Relaxed point defects in Mg4Se3S (R3m)

Each is one defect in a periodic cell, named by the atoms that it adds and removes. Nearby atoms may have rearranged, and its site needn't be the most stable one. Unless it was free, the lattice is the bulk crystal's, which may come from another functional.

Ag in place of one Mg atom (AgMg27S7Se21, atomic moments summing to 0.7 μB), relaxed in HSE06:
56
Lattice="-10.3502 -3.5854 0 -8.2802 7.1708 0 -2.07 -1.1951 -13.5403" pbc="T T T"
Mg -14.492 -1.185 -13.519
Mg -10.359 -1.193 -13.514
Mg -6.217 -1.198 -13.525
Mg -2.079 -1.193 -13.519
Mg -16.577 2.392 -13.494
Mg -12.419 2.404 -13.49
Mg -8.277 2.389 -13.519
S -10.365 -3.58 -12.79
S -16.56 0.001 -12.787
S -12.424 0.009 -12.786
S -8.286 0.001 -12.795
S -4.149 0.015 -12.831
S -14.507 3.586 -12.798
S -10.337 3.589 -12.802
Mg -10.369 -3.584 -10.351
Mg -8.295 0.011 -10.351
Mg -4.15 0.008 -10.393
Mg -10.366 3.623 -10.357
Mg -16.554 0.006 -10.346
Mg -12.425 0.013 -10.343
Mg -14.493 3.62 -10.35
Se -12.437 -2.381 -9.473
Se -8.305 -2.379 -9.463
Se -14.489 1.221 -9.454
Se -10.36 1.228 -9.459
Se -6.213 1.199 -9.469
Se -12.43 4.819 -9.526
Se -8.272 4.783 -9.462
Mg -12.454 -2.447 -6.915
Mg -8.364 -2.392 -6.904
Mg -6.183 1.139 -6.912
Mg -14.506 1.215 -6.897
Mg -10.347 1.246 -6.905
Mg -8.238 4.748 -6.902
Ag -12.417 4.781 -6.909
Se -6.287 -1.258 -5.982
Se -14.487 -1.198 -6.01
Se -10.43 -1.162 -6.01
Se -16.556 2.396 -5.991
Se -8.247 2.356 -6
Se -10.273 5.93 -5.982
Se -12.438 2.398 -5.905
Mg -10.357 -1.195 -3.438
Mg -6.218 -1.214 -3.421
Mg -16.571 2.385 -3.426
Mg -8.276 2.381 -3.429
Mg -4.144 2.379 -3.439
Mg -10.343 5.963 -3.433
Mg -12.423 2.408 -3.334
Se -4.141 -0.012 -2.557
Se -10.351 -3.579 -2.542
Se -12.427 -0.005 -2.542
Se -8.287 -0.004 -2.54
Se -14.512 3.584 -2.513
Se -10.33 3.587 -2.516
Se -6.206 3.58 -2.546

Ag in place of one Mg atom (AgMg27S7Se21, charge -1), relaxed in HSE06:
56
Lattice="-10.3502 -3.5854 0 -8.2802 7.1708 0 -2.07 -1.1951 -13.5403" pbc="T T T"
Mg -14.488 -1.19 -13.52
Mg -10.357 -1.192 -13.507
Mg -6.204 -1.201 -13.516
Mg -16.575 2.387 -13.529
Mg -12.421 2.399 -13.519
Mg -8.272 2.379 -13.535
Mg -10.354 5.973 -13.508
S -10.355 -3.582 -12.778
S -16.563 -0.002 -12.791
S -12.422 0.01 -12.78
S -8.277 -0.005 -12.785
S -4.14 0.016 -12.803
S -14.509 3.574 -12.811
S -10.33 3.573 -12.812
Mg -14.477 3.592 -10.354
Mg -10.365 3.589 -10.355
Mg -10.36 -3.587 -10.329
Mg -16.565 -0.003 -10.339
Mg -12.419 0.01 -10.331
Mg -8.276 -0.01 -10.333
Mg -4.142 -0.02 -10.348
Se -12.418 4.777 -9.558
Se -12.428 -2.381 -9.45
Se -14.497 1.197 -9.453
Se -6.208 1.196 -9.451
Se -8.283 4.777 -9.452
Se -8.281 -2.401 -9.448
Se -10.339 1.197 -9.449
Mg -12.421 -2.404 -6.869
Mg -8.257 -2.391 -6.864
Mg -14.457 1.191 -6.872
Mg -10.365 1.206 -6.865
Mg -6.229 1.16 -6.869
Ag -12.408 4.778 -6.919
Mg -8.306 4.81 -6.87
Se -14.507 -1.212 -6.015
Se -10.342 -1.197 -6.011
Se -6.267 -1.168 -5.965
Se -12.418 2.323 -5.971
Se -16.54 2.373 -6.01
Se -8.283 2.415 -6.009
Se -10.296 6.024 -5.963
Mg -10.35 -1.197 -3.452
Mg -6.223 -1.19 -3.454
Mg -16.561 2.392 -3.453
Mg -12.423 2.383 -3.46
Mg -8.292 2.39 -3.45
Mg -4.132 2.379 -3.456
Mg -10.343 5.983 -3.452
Se -6.205 3.579 -2.561
Se -10.338 -3.58 -2.527
Se -12.42 -0.007 -2.535
Se -8.291 0.01 -2.523
Se -4.143 -0.003 -2.537
Se -14.493 3.585 -2.546
Se -10.355 3.59 -2.54

Ag in place of one Mg atom (AgMg27S7Se21, charge +1, atomic moments summing to 1.4 μB), relaxed in HSE06:
56
Lattice="-10.3502 -3.5854 0 -8.2802 7.1708 0 -2.07 -1.1951 -13.5403" pbc="T T T"
Mg -12.419 -4.77 -13.538
Mg -14.482 -1.176 -13.514
Mg -10.353 -1.183 -13.505
Mg -6.208 -1.183 -13.488
Mg -16.562 2.394 -13.473
Mg -12.409 2.407 -13.5
Mg -8.261 2.39 -13.52
S -10.353 -3.574 -12.799
S -16.548 0.003 -12.783
S -12.417 0.02 -12.794
S -8.28 0.008 -12.788
S -4.13 0.021 -12.831
S -14.482 3.596 -12.783
S -10.326 3.598 -12.834
Mg -10.325 -3.564 -10.364
Mg -16.528 0.011 -10.351
Mg -12.408 0.038 -10.362
Mg -8.275 0.023 -10.352
Mg -4.112 0.064 -10.409
Mg -10.293 3.599 -10.409
Mg -14.468 3.611 -10.345
Se -12.395 -2.358 -9.49
Se -8.254 -2.365 -9.451
Se -10.342 1.234 -9.463
Se -6.187 1.202 -9.464
Se -12.344 4.844 -9.548
Se -8.251 4.798 -9.479
Se -14.47 1.228 -9.439
Mg -12.446 -2.366 -6.961
Ag -12.478 4.693 -7.026
Mg -8.311 -2.417 -6.908
Mg -14.565 1.208 -6.896
Mg -10.352 1.213 -6.922
Mg -6.146 1.181 -6.926
Mg -8.276 4.681 -6.947
Se -14.469 -1.185 -5.985
Se -10.383 -1.191 -6.007
Se -8.252 2.312 -5.996
Se -16.637 2.381 -5.986
Se -10.385 5.937 -6.016
Se -6.2 -1.241 -5.908
Se -12.463 2.37 -5.894
Mg -10.367 -1.207 -3.428
Mg -16.588 2.364 -3.41
Mg -8.276 2.367 -3.418
Mg -4.148 2.381 -3.409
Mg -10.41 5.936 -3.377
Mg -6.219 -1.227 -3.309
Mg -12.443 2.384 -3.307
Se -10.388 -3.604 -2.585
Se -12.427 -0.021 -2.537
Se -8.303 -0.015 -2.539
Se -4.156 0 -2.518
Se -14.528 3.556 -2.497
Se -10.343 3.562 -2.53
Se -6.215 3.567 -2.544

Ag in place of one Mg atom (AgMg27S7Se21, charge -3), relaxed in HSE06:
56
Lattice="-10.3502 -3.5854 0 -8.2802 7.1708 0 -2.07 -1.1951 -13.5403" pbc="T T T"
Mg -14.53 -1.214 -13.533
Mg -6.128 -1.182 -13.52
Mg -16.531 2.336 -13.531
Mg -12.455 2.404 -13.523
Mg -8.238 2.407 -13.529
Mg -10.326 5.904 -13.518
Mg -10.338 -1.198 -13.005
S -10.328 -3.764 -12.891
S -12.57 0.068 -12.902
S -8.102 0.072 -12.904
S -16.553 -0.014 -12.765
S -4.074 -0.002 -12.788
S -10.34 3.528 -12.796
S -14.507 3.597 -12.801
Mg -10.33 -3.07 -10.504
Mg -11.949 -0.265 -10.517
Mg -8.725 -0.27 -10.517
Mg -16.548 -0.004 -10.284
Mg -4.293 0.006 -10.307
Mg -14.397 3.435 -10.319
Mg -10.255 3.716 -10.314
Se -14.307 1.008 -9.551
Se -12.409 4.781 -9.584
Se -6.443 1.143 -9.535
Se -18.544 1.425 -9.544
Se -12.574 -2.476 -9.342
Se -8.092 -2.492 -9.329
Se -10.328 1.381 -9.332
Mg -14.428 1.159 -7.001
Mg -6.264 1.151 -6.98
Mg -8.276 4.819 -6.991
Ag -12.46 4.794 -6.948
Mg -12.436 -2.413 -6.828
Mg -8.214 -2.407 -6.813
Mg -10.346 1.245 -6.814
Se -14.546 -1.218 -6.025
Se -10.327 -1.193 -5.973
Se -16.505 2.33 -6.022
Se -12.449 2.321 -5.962
Se -8.251 2.448 -5.971
Se -10.274 5.982 -5.994
Se -6.268 -1.119 -5.886
Mg -16.538 2.385 -3.473
Mg -12.413 2.363 -3.458
Mg -4.152 2.36 -3.476
Mg -10.322 5.956 -3.5
Mg -10.276 -1.172 -3.396
Mg -6.27 -1.143 -3.365
Mg -8.272 2.317 -3.403
Se -10.333 -3.599 -2.559
Se -12.428 -0.043 -2.568
Se -4.103 -0.026 -2.558
Se -14.467 3.585 -2.564
Se -10.339 3.583 -2.562
Se -6.205 3.588 -2.568
Se -8.29 0.012 -2.312

Ag in place of one Mg atom (AgMg27S7Se21, charge -2, atomic moments summing to 0.2 μB), relaxed in HSE06:
56
Lattice="-10.3502 -3.5854 0 -8.2802 7.1708 0 -2.07 -1.1951 -13.5403" pbc="T T T"
Mg -14.509 -1.205 -13.535
Mg -6.151 -1.188 -13.522
Mg -16.543 2.353 -13.536
Mg -12.44 2.403 -13.528
Mg -8.247 2.396 -13.539
Mg -10.331 5.928 -13.518
Mg -10.341 -1.197 -13.195
S -12.508 0.047 -12.85
S -8.165 0.042 -12.853
S -10.333 -3.696 -12.84
S -16.553 -0.012 -12.785
S -4.092 0.004 -12.799
S -10.333 3.542 -12.808
S -14.505 3.589 -12.81
Mg -10.339 -3.352 -10.416
Mg -12.19 -0.122 -10.429
Mg -8.481 -0.137 -10.429
Mg -16.551 -0.009 -10.321
Mg -4.219 -0.008 -10.331
Mg -14.425 3.5 -10.342
Mg -10.302 3.659 -10.338
Se -12.41 4.778 -9.571
Se -14.383 1.084 -9.514
Se -6.338 1.16 -9.5
Se -8.228 4.903 -9.504
Se -8.175 -2.457 -9.388
Se -12.499 -2.433 -9.394
Se -10.324 1.293 -9.389
Mg -6.247 1.147 -6.93
Mg -14.431 1.168 -6.946
Ag -12.439 4.794 -6.934
Mg -8.284 4.81 -6.933
Mg -12.416 -2.409 -6.842
Mg -8.229 -2.401 -6.835
Mg -10.35 1.223 -6.836
Se -14.523 -1.223 -6.032
Se -10.324 -1.194 -5.982
Se -16.511 2.345 -6.028
Se -12.429 2.324 -5.974
Se -8.262 2.428 -5.986
Se -10.28 5.999 -5.987
Se -6.27 -1.143 -5.908
Mg -16.543 2.381 -3.473
Mg -12.414 2.371 -3.467
Mg -4.137 2.364 -3.476
Mg -10.326 5.964 -3.486
Mg -10.297 -1.184 -3.409
Mg -6.25 -1.164 -3.39
Mg -8.274 2.339 -3.416
Se -12.422 -0.028 -2.558
Se -4.111 -0.018 -2.55
Se -14.475 3.578 -2.558
Se -10.342 3.583 -2.557
Se -6.196 3.58 -2.568
Se -10.329 -3.598 -2.547
Se -8.285 0.008 -2.368
